Relaxed structures: Pm-3m LiTl(111) on R-3m Bi2Te2S(0001)

7 cells of LiTl(111) on 9 of Bi2Te2S(0001), with [3-1-2] along [1-210]; the film is strained by −0.4% and −0.4% in the plane and +0.4% along its normal. The learned potential PET-MAD placed the film on the substrate, for up to three pairs of terminations. DFT then relaxed up to 6 Å on each side of the interface, with the rest of the substrate held and the rest of the film rigid, and the same atoms of each slab alone.

The interface (54 Bi, 42 Li, 27 S, 54 Te and 42 Tl atoms), relaxed in r2SCAN+rVV10:
219
Lattice="12.7776 0 0 -6.3888 11.0657 0 0 0 53.76" pbc="T T F"
Te 0.006 0.003 6.738
Te 4.265 0.003 6.738
Te 8.524 0.003 6.738
Te -2.124 3.692 6.738
Te 2.135 3.692 6.738
Te 6.395 3.692 6.738
Te -4.253 7.38 6.738
Te 0.006 7.38 6.738
Te 4.265 7.38 6.738
Bi 2.135 1.235 8.51
Bi 6.394 1.235 8.51
Bi 10.653 1.235 8.51
Bi 0.005 4.924 8.51
Bi 4.264 4.924 8.51
Bi 8.523 4.924 8.51
Bi -2.124 8.612 8.51
Bi 2.135 8.612 8.51
Bi 6.394 8.612 8.51
S 0.005 2.462 10.253
S 4.264 2.462 10.253
S 8.523 2.462 10.253
S -2.125 6.15 10.253
S 2.134 6.15 10.253
S 6.393 6.15 10.253
S -4.254 9.839 10.253
S 0.005 9.839 10.253
S 4.264 9.839 10.253
Bi 0 0 11.977
Bi 4.259 0 11.977
Bi 8.518 0 11.977
Bi -2.13 3.689 11.977
Bi 2.13 3.689 11.977
Bi 6.389 3.689 11.977
Bi -4.259 7.377 11.977
Bi 0 7.377 11.977
Bi 4.259 7.377 11.977
Te 2.13 1.23 13.754
Te 6.389 1.23 13.754
Te 10.648 1.23 13.754
Te 0 4.918 13.754
Te 4.259 4.918 13.754
Te 8.518 4.918 13.754
Te -2.13 8.607 13.754
Te 2.13 8.607 13.754
Te 6.389 8.607 13.754
Te 0 2.459 16.933
Te 4.259 2.459 16.933
Te 8.518 2.459 16.933
Te -2.13 6.148 16.933
Te 2.13 6.148 16.933
Te 6.389 6.148 16.933
Te -4.259 9.836 16.933
Te 0 9.836 16.933
Te 4.259 9.836 16.933
Bi 0 0 18.71
Bi 4.259 0 18.71
Bi 8.518 0 18.71
Bi -2.13 3.689 18.71
Bi 2.13 3.689 18.71
Bi 6.389 3.689 18.71
Bi -4.259 7.377 18.71
Bi 0 7.377 18.71
Bi 4.259 7.377 18.71
S 2.13 1.23 20.441
S 6.389 1.23 20.441
S 10.648 1.23 20.441
S 0 4.918 20.441
S 4.259 4.918 20.441
S 8.518 4.918 20.441
S -2.13 8.607 20.441
S 2.13 8.607 20.441
S 6.389 8.607 20.441
Bi 0 2.459 22.171
Bi 4.259 2.459 22.171
Bi 8.518 2.459 22.171
Bi -2.13 6.148 22.171
Bi 2.13 6.148 22.171
Bi 6.389 6.148 22.171
Bi -4.259 9.836 22.171
Bi 0 9.836 22.171
Bi 4.259 9.836 22.171
Te 0 0 23.948
Te 4.259 0 23.948
Te 8.518 0 23.948
Te -2.13 3.689 23.948
Te 2.13 3.689 23.948
Te 6.389 3.689 23.948
Te -4.259 7.377 23.948
Te 0 7.377 23.948
Te 4.259 7.377 23.948
Te 2.13 1.23 27.127
Te 6.389 1.23 27.127
Te 10.648 1.23 27.127
Te 0 4.918 27.127
Te 4.259 4.918 27.127
Te 8.518 4.918 27.127
Te -2.13 8.607 27.127
Te 2.13 8.607 27.127
Te 6.389 8.607 27.127
Bi 0 2.459 28.904
Bi 4.259 2.459 28.904
Bi 8.518 2.459 28.904
Bi -2.13 6.148 28.904
Bi 2.13 6.148 28.904
Bi 6.389 6.148 28.904
Bi -4.259 9.836 28.904
Bi 0 9.836 28.904
Bi 4.259 9.836 28.904
S 12.75 0.027 30.645
S 2.105 3.661 30.645
S 6.389 3.599 30.687
S -2.081 3.691 30.66
S -4.229 7.426 30.681
S 0.025 7.405 30.717
S 4.169 7.41 30.694
S -2.139 11.047 30.693
S 2.135 11.057 30.709
Bi 2.102 1.184 32.315
Bi 6.277 1.184 32.332
Bi 10.57 1.274 32.317
Bi 0.061 4.921 32.332
Bi 8.505 4.883 32.261
Bi 4.221 4.956 32.282
Bi -2.066 8.531 32.342
Bi 2.123 8.682 32.332
Bi 6.391 8.662 32.284
Te 6.393 6.166 33.972
Te 4.166 2.493 34.136
Te 8.42 2.477 34.125
Te -2.136 6.026 34.144
Te -4.25 9.788 34.149
Te -0.009 2.461 34.208
Te 2.179 6.187 34.193
Te 4.318 9.921 34.201
Te -0.041 9.811 34.364
Li 2.325 8.957 35.98
Li -6.055 10.88 35.986
Li 5.471 0.995 36.108
Li 10.247 2.919 36.139
Li 1.643 4.137 36.084
Li -1.832 7.994 36.05
Li 6.226 5.914 36.575
Tl 8.196 0.671 37.24
Tl 9.035 5.474 37.23
Tl 4.454 3.798 37.294
Tl 0.669 6.935 37.307
Tl 5.273 8.536 37.291
Tl -2.951 10.28 37.338
Tl -0.121 2.248 37.547
Li 7.194 3.332 38.137
Li 3.502 6.431 38.139
Li 8.045 8.049 38.136
Li -0.134 9.658 38.117
Li 10.831 0.136 38.235
Li 2.608 1.769 38.273
Li -1.067 4.875 38.257
Tl 5.38 1.247 39.12
Tl 1.703 4.404 39.13
Tl -2.004 7.54 39.112
Tl 2.604 9.073 39.069
Tl -5.605 10.649 39.112
Tl 9.865 2.788 39.157
Tl 6.255 5.95 39.328
Li 8.061 0.689 40.226
Li 4.375 3.842 40.277
Li 9.011 5.434 40.259
Li 0.764 7.017 40.257
Li 5.319 8.665 40.274
Li -2.898 10.205 40.272
Li -0.14 2.3 40.365
Tl -0.161 9.659 41.035
Tl 10.761 0.211 41.105
Tl 2.575 1.755 41.13
Tl 7.132 3.333 41.085
Tl -1.066 4.954 41.128
Tl 3.512 6.53 41.086
Tl 8.066 8.081 41.079
Li 5.33 1.252 42.175
Li 9.893 2.832 42.175
Li 1.679 4.413 42.175
Li 6.242 5.994 42.175
Li -1.972 7.575 42.175
Li 2.591 9.156 42.175
Li -5.623 10.736 42.175
Tl 8.071 0.723 43.218
Tl -0.144 2.304 43.218
Tl 4.42 3.885 43.218
Tl 8.983 5.466 43.218
Tl 0.769 7.047 43.218
Tl 5.333 8.627 43.218
Tl -2.882 10.208 43.218
Li 10.809 0.194 44.059
Li 2.595 1.774 44.059
Li 7.158 3.355 44.059
Li -1.056 4.936 44.059
Li 3.507 6.517 44.059
Li 8.071 8.098 44.059
Li -0.143 9.679 44.059
Tl 5.34 1.248 45.267
Tl 9.903 2.828 45.267
Tl 1.689 4.409 45.267
Tl 6.252 5.99 45.267
Tl -1.962 7.571 45.267
Tl 2.602 9.152 45.267
Tl -5.613 10.732 45.267
Li 8.079 0.726 46.032
Li -0.135 2.307 46.032
Li 4.428 3.888 46.032
Li 8.992 5.469 46.032
Li 0.777 7.05 46.032
Li 5.341 8.63 46.032
Li -2.873 10.211 46.032
Tl 10.815 0.201 47.039
Tl 2.601 1.782 47.039
Tl 7.164 3.362 47.039
Tl -1.05 4.943 47.039
Tl 3.513 6.524 47.039
Tl 8.077 8.105 47.039
Tl -0.137 9.686 47.039

The strained slab of Pm-3m LiTl(111) alone (42 Li and 42 Tl atoms), relaxed in r2SCAN+rVV10:
84
Lattice="12.7776 0 0 -6.3888 11.0657 0 0 0 24" pbc="T T F"
Li 5.331 1.208 6.632
Li 9.886 2.782 6.63
Li 1.672 4.366 6.631
Li 6.25 5.946 6.633
Li -1.974 7.528 6.632
Li 2.591 9.12 6.633
Li -5.624 10.695 6.632
Tl -0.137 2.257 7.548
Tl 4.429 3.839 7.545
Tl 0.781 7.002 7.543
Tl 5.344 8.58 7.55
Tl -2.872 10.162 7.545
Tl 8.079 0.676 7.554
Tl 8.996 5.414 7.551
Li 10.818 0.142 8.466
Li 2.605 1.723 8.471
Li 7.165 3.304 8.469
Li -1.043 4.887 8.473
Li 3.519 6.467 8.459
Li 8.083 8.045 8.464
Li -0.134 9.627 8.465
Tl 5.337 1.188 9.505
Tl 9.9 2.773 9.505
Tl 1.69 4.354 9.505
Tl 6.249 5.933 9.509
Tl -1.964 7.514 9.505
Tl 2.598 9.093 9.508
Tl -5.614 10.676 9.507
Li 8.063 0.685 10.534
Li -0.153 2.269 10.528
Li 4.413 3.839 10.528
Li 8.979 5.428 10.531
Li 0.759 7.006 10.528
Li 5.324 8.589 10.532
Li -2.889 10.171 10.528
Tl 3.488 6.492 11.449
Tl 10.791 0.171 11.451
Tl 2.571 1.752 11.454
Tl 7.14 3.334 11.453
Tl -1.075 4.913 11.457
Tl 8.052 8.075 11.45
Tl -0.164 9.656 11.452
Li 5.331 1.223 12.493
Li 9.894 2.804 12.493
Li 1.68 4.385 12.493
Li 6.243 5.966 12.493
Li -1.971 7.546 12.493
Li 2.592 9.127 12.493
Li -5.622 10.708 12.493
Tl 8.072 0.695 13.535
Tl -0.143 2.276 13.535
Tl 4.421 3.856 13.535
Tl 8.984 5.437 13.535
Tl 0.77 7.018 13.535
Tl 5.334 8.599 13.535
Tl -2.881 10.18 13.535
Li 10.81 0.165 14.377
Li 2.596 1.746 14.377
Li 7.159 3.327 14.377
Li -1.055 4.908 14.377
Li 3.508 6.489 14.377
Li 8.072 8.069 14.377
Li -0.142 9.65 14.377
Tl 5.341 1.219 15.584
Tl 9.904 2.8 15.584
Tl 1.69 4.381 15.584
Tl 6.253 5.962 15.584
Tl -1.961 7.542 15.584
Tl 2.603 9.123 15.584
Tl -5.612 10.704 15.584
Li 8.08 0.698 16.35
Li -0.134 2.279 16.35
Li 4.429 3.86 16.35
Li 8.993 5.44 16.35
Li 0.778 7.021 16.35
Li 5.342 8.602 16.35
Li -2.872 10.183 16.35
Tl 10.816 0.172 17.356
Tl 2.602 1.753 17.356
Tl 7.165 3.334 17.356
Tl -1.049 4.915 17.356
Tl 3.514 6.496 17.356
Tl 8.078 8.076 17.356
Tl -0.136 9.657 17.356

The interface (54 Bi, 42 Li, 27 S, 54 Te and 42 Tl atoms), relaxed in r2SCAN+rVV10:
219
Lattice="12.7776 0 0 -6.3888 11.0657 0 0 0 56" pbc="T T F"
Te 0.006 0.003 7.617
Te 4.265 0.003 7.617
Te 8.524 0.003 7.617
Te -2.124 3.692 7.617
Te 2.135 3.692 7.617
Te 6.395 3.692 7.617
Te -4.253 7.38 7.617
Te 0.006 7.38 7.617
Te 4.265 7.38 7.617
Bi 2.135 1.235 9.389
Bi 6.394 1.235 9.389
Bi 10.653 1.235 9.389
Bi 0.005 4.924 9.389
Bi 4.264 4.924 9.389
Bi 8.523 4.924 9.389
Bi -2.124 8.612 9.389
Bi 2.135 8.612 9.389
Bi 6.394 8.612 9.389
S 0.005 2.462 11.132
S 4.264 2.462 11.132
S 8.523 2.462 11.132
S -2.125 6.15 11.132
S 2.134 6.15 11.132
S 6.393 6.15 11.132
S -4.254 9.839 11.132
S 0.005 9.839 11.132
S 4.264 9.839 11.132
Bi 0 0 12.856
Bi 4.259 0 12.856
Bi 8.518 0 12.856
Bi -2.13 3.689 12.856
Bi 2.13 3.689 12.856
Bi 6.389 3.689 12.856
Bi -4.259 7.377 12.856
Bi 0 7.377 12.856
Bi 4.259 7.377 12.856
Te 2.13 1.23 14.633
Te 6.389 1.23 14.633
Te 10.648 1.23 14.633
Te 0 4.918 14.633
Te 4.259 4.918 14.633
Te 8.518 4.918 14.633
Te -2.13 8.607 14.633
Te 2.13 8.607 14.633
Te 6.389 8.607 14.633
Te 0 2.459 17.812
Te 4.259 2.459 17.812
Te 8.518 2.459 17.812
Te -2.13 6.148 17.812
Te 2.13 6.148 17.812
Te 6.389 6.148 17.812
Te -4.259 9.836 17.812
Te 0 9.836 17.812
Te 4.259 9.836 17.812
Bi 0 0 19.589
Bi 4.259 0 19.589
Bi 8.518 0 19.589
Bi -2.13 3.689 19.589
Bi 2.13 3.689 19.589
Bi 6.389 3.689 19.589
Bi -4.259 7.377 19.589
Bi 0 7.377 19.589
Bi 4.259 7.377 19.589
S 2.13 1.23 21.32
S 6.389 1.23 21.32
S 10.648 1.23 21.32
S 0 4.918 21.32
S 4.259 4.918 21.32
S 8.518 4.918 21.32
S -2.13 8.607 21.32
S 2.13 8.607 21.32
S 6.389 8.607 21.32
Bi 0 2.459 23.05
Bi 4.259 2.459 23.05
Bi 8.518 2.459 23.05
Bi -2.13 6.148 23.05
Bi 2.13 6.148 23.05
Bi 6.389 6.148 23.05
Bi -4.259 9.836 23.05
Bi 0 9.836 23.05
Bi 4.259 9.836 23.05
Te 0 0 24.827
Te 4.259 0 24.827
Te 8.518 0 24.827
Te -2.13 3.689 24.827
Te 2.13 3.689 24.827
Te 6.389 3.689 24.827
Te -4.259 7.377 24.827
Te 0 7.377 24.827
Te 4.259 7.377 24.827
Te 2.13 1.23 28.006
Te 6.389 1.23 28.006
Te 10.648 1.23 28.006
Te 0 4.918 28.006
Te 4.259 4.918 28.006
Te 8.518 4.918 28.006
Te -2.13 8.607 28.006
Te 2.13 8.607 28.006
Te 6.389 8.607 28.006
Bi 0 2.459 29.783
Bi 4.259 2.459 29.783
Bi 8.518 2.459 29.783
Bi -2.13 6.148 29.783
Bi 2.13 6.148 29.783
Bi 6.389 6.148 29.783
Bi -4.259 9.836 29.783
Bi 0 9.836 29.783
Bi 4.259 9.836 29.783
S 8.518 0.009 31.53
S -2.124 3.692 31.532
S 2.11 3.713 31.524
S 6.383 3.672 31.532
S 4.285 7.377 31.531
S 6.377 11.06 31.534
S -4.267 7.399 31.555
S -0.021 7.364 31.556
S -2.107 11.053 31.554
Bi 10.642 1.235 33.134
Bi 2.169 1.232 33.203
Bi 6.393 1.247 33.231
Bi 0 4.904 33.235
Bi 4.254 4.924 33.202
Bi 8.487 4.962 33.217
Bi -2.139 8.611 33.217
Bi 2.099 8.572 33.209
Bi 6.364 8.613 33.235
Te 0.012 2.413 35.017
Te 4.255 2.477 35.035
Te 8.548 2.489 35.02
Te -2.148 6.141 35.009
Te 2.142 6.142 35.043
Te 6.364 6.141 35.048
Te 0.009 9.831 34.999
Te -4.263 9.864 35.004
Te 4.208 9.858 35.014
Li 10.623 1.257 36.997
Tl 4.555 0.377 37.705
Tl 4.216 4.909 37.703
Li -2.504 5.743 37.75
Tl 0.165 6.929 37.724
Li 0.519 9.732 37.744
Tl 8.069 7.492 37.758
Li -4.448 10.387 37.755
Tl 7.522 1.499 37.975
Tl -0.363 3.789 37.959
Tl 5.57 9.463 37.954
Li 2.431 2.596 38.55
Li 7.165 4.52 38.554
Li 3.177 7.656 38.571
Tl -2.121 8.624 39.413
Tl 0.338 0.905 39.527
Tl 9.69 3.571 39.523
Tl 2.68 10.304 39.56
Tl 5.157 2.54 39.838
Tl 1.698 5.356 39.866
Tl 5.877 6.912 39.853
Li 3.239 0.261 40.517
Li 8.816 6.38 40.542
Li 0.693 8.16 40.551
Li 7.899 1.798 40.819
Li -0.332 3.36 40.828
Li 5.171 9.703 40.824
Li 4.239 4.944 40.861
Tl -1.209 6.035 41.245
Tl -4.825 9.122 41.186
Tl -0.352 10.746 41.208
Tl 10.619 1.268 41.492
Tl 2.396 2.792 41.606
Tl 6.998 4.421 41.632
Tl 3.325 7.615 41.623
Li 0.587 0.676 42.535
Li 9.786 3.925 42.534
Li -2.124 8.649 42.495
Li 2.392 10.269 42.554
Li 5.182 2.297 42.683
Li 1.502 5.482 42.698
Li 6.111 7.085 42.694
Tl 3.346 0.23 43.608
Tl 7.909 1.811 43.608
Tl -0.305 3.392 43.608
Tl 4.259 4.972 43.608
Tl 8.822 6.553 43.608
Tl 0.608 8.134 43.608
Tl 5.171 9.715 43.608
Li 10.646 1.284 44.548
Li 2.431 2.865 44.548
Li 6.995 4.445 44.548
Li -1.219 6.026 44.548
Li 3.344 7.607 44.548
Li -4.87 9.188 44.548
Li -0.307 10.769 44.548
Tl 0.61 0.757 45.588
Tl 5.173 2.337 45.588
Tl 9.737 3.918 45.588
Tl 1.522 5.499 45.588
Tl 6.086 7.08 45.588
Tl -2.128 8.661 45.588
Tl 2.435 10.242 45.588
Li 3.35 0.23 46.589
Li 7.913 1.81 46.589
Li -0.301 3.391 46.589
Li 4.262 4.972 46.589
Li 8.826 6.553 46.589
Li 0.612 8.134 46.589
Li 5.175 9.714 46.589
Tl 10.651 1.28 47.503
Tl 2.437 2.861 47.503
Tl 7.001 4.442 47.503
Tl -1.214 6.023 47.503
Tl 3.35 7.604 47.503
Tl -4.864 9.184 47.503
Tl -0.301 10.765 47.503
Li 0.609 0.75 48.409
Li 5.172 2.331 48.409
Li 9.735 3.912 48.409
Li 1.521 5.492 48.409
Li 6.085 7.073 48.409
Li -2.13 8.654 48.409
Li 2.434 10.235 48.409

The strained slab of Pm-3m LiTl(111) alone (42 Li and 42 Tl atoms), relaxed in r2SCAN+rVV10:
84
Lattice="12.7776 0 0 -6.3888 11.0657 0 0 0 24" pbc="T T F"
Tl 3.395 0.155 6.616
Tl 7.954 1.722 6.623
Tl -0.26 3.317 6.621
Tl 4.296 4.902 6.623
Tl 8.867 6.484 6.623
Tl 0.651 8.058 6.609
Tl 5.214 9.632 6.616
Li 10.672 1.215 7.635
Li 2.458 2.797 7.64
Li 7.02 4.376 7.621
Li -1.196 5.958 7.648
Li -4.845 9.126 7.642
Li 3.365 7.54 7.652
Li -0.282 10.7 7.653
Tl 0.615 0.698 8.439
Tl 5.179 2.28 8.439
Tl 9.739 3.857 8.436
Tl 1.525 5.44 8.441
Tl 6.091 7.02 8.441
Tl -2.122 8.602 8.44
Tl 2.441 10.179 8.442
Li 3.337 0.198 9.639
Li 7.898 1.777 9.642
Li -0.318 3.362 9.641
Li 4.245 4.942 9.643
Li 8.815 6.522 9.642
Li 0.6 8.103 9.636
Li 5.163 9.685 9.639
Tl 10.619 1.26 10.481
Tl 2.402 2.84 10.483
Tl 6.968 4.422 10.473
Tl -1.245 6.005 10.492
Tl 3.319 7.584 10.493
Tl -4.897 9.163 10.486
Tl -0.335 10.743 10.493
Li 0.595 0.723 11.536
Li 5.159 2.307 11.535
Li 9.722 3.885 11.534
Li 1.509 5.466 11.537
Li 6.074 7.044 11.537
Li -2.145 8.628 11.538
Li 2.422 10.21 11.538
Tl 3.342 0.199 12.559
Tl 7.906 1.78 12.559
Tl -0.308 3.361 12.559
Tl 4.255 4.942 12.559
Tl 8.818 6.522 12.559
Tl 0.604 8.103 12.559
Tl 5.168 9.684 12.559
Li 10.642 1.253 13.498
Li 2.428 2.834 13.498
Li 6.991 4.415 13.498
Li -1.223 5.995 13.498
Li 3.34 7.576 13.498
Li -4.874 9.157 13.498
Li -0.31 10.738 13.498
Tl 0.606 0.726 14.539
Tl 5.169 2.307 14.539
Tl 9.733 3.888 14.539
Tl 1.519 5.468 14.539
Tl 6.082 7.049 14.539
Tl -2.132 8.63 14.539
Tl 2.431 10.211 14.539
Li 3.346 0.199 15.54
Li 7.909 1.78 15.54
Li -0.305 3.36 15.54
Li 4.259 4.941 15.54
Li 8.822 6.522 15.54
Li 0.608 8.103 15.54
Li 5.171 9.684 15.54
Tl 10.648 1.25 16.453
Tl 2.433 2.831 16.453
Tl 6.997 4.411 16.453
Tl -1.217 5.992 16.453
Tl 3.346 7.573 16.453
Tl -4.868 9.154 16.453
Tl -0.305 10.735 16.453
Li 0.605 0.719 17.359
Li 5.168 2.3 17.359
Li 9.732 3.881 17.359
Li 1.517 5.462 17.359
Li 6.081 7.043 17.359
Li -2.133 8.623 17.359
Li 2.43 10.204 17.359
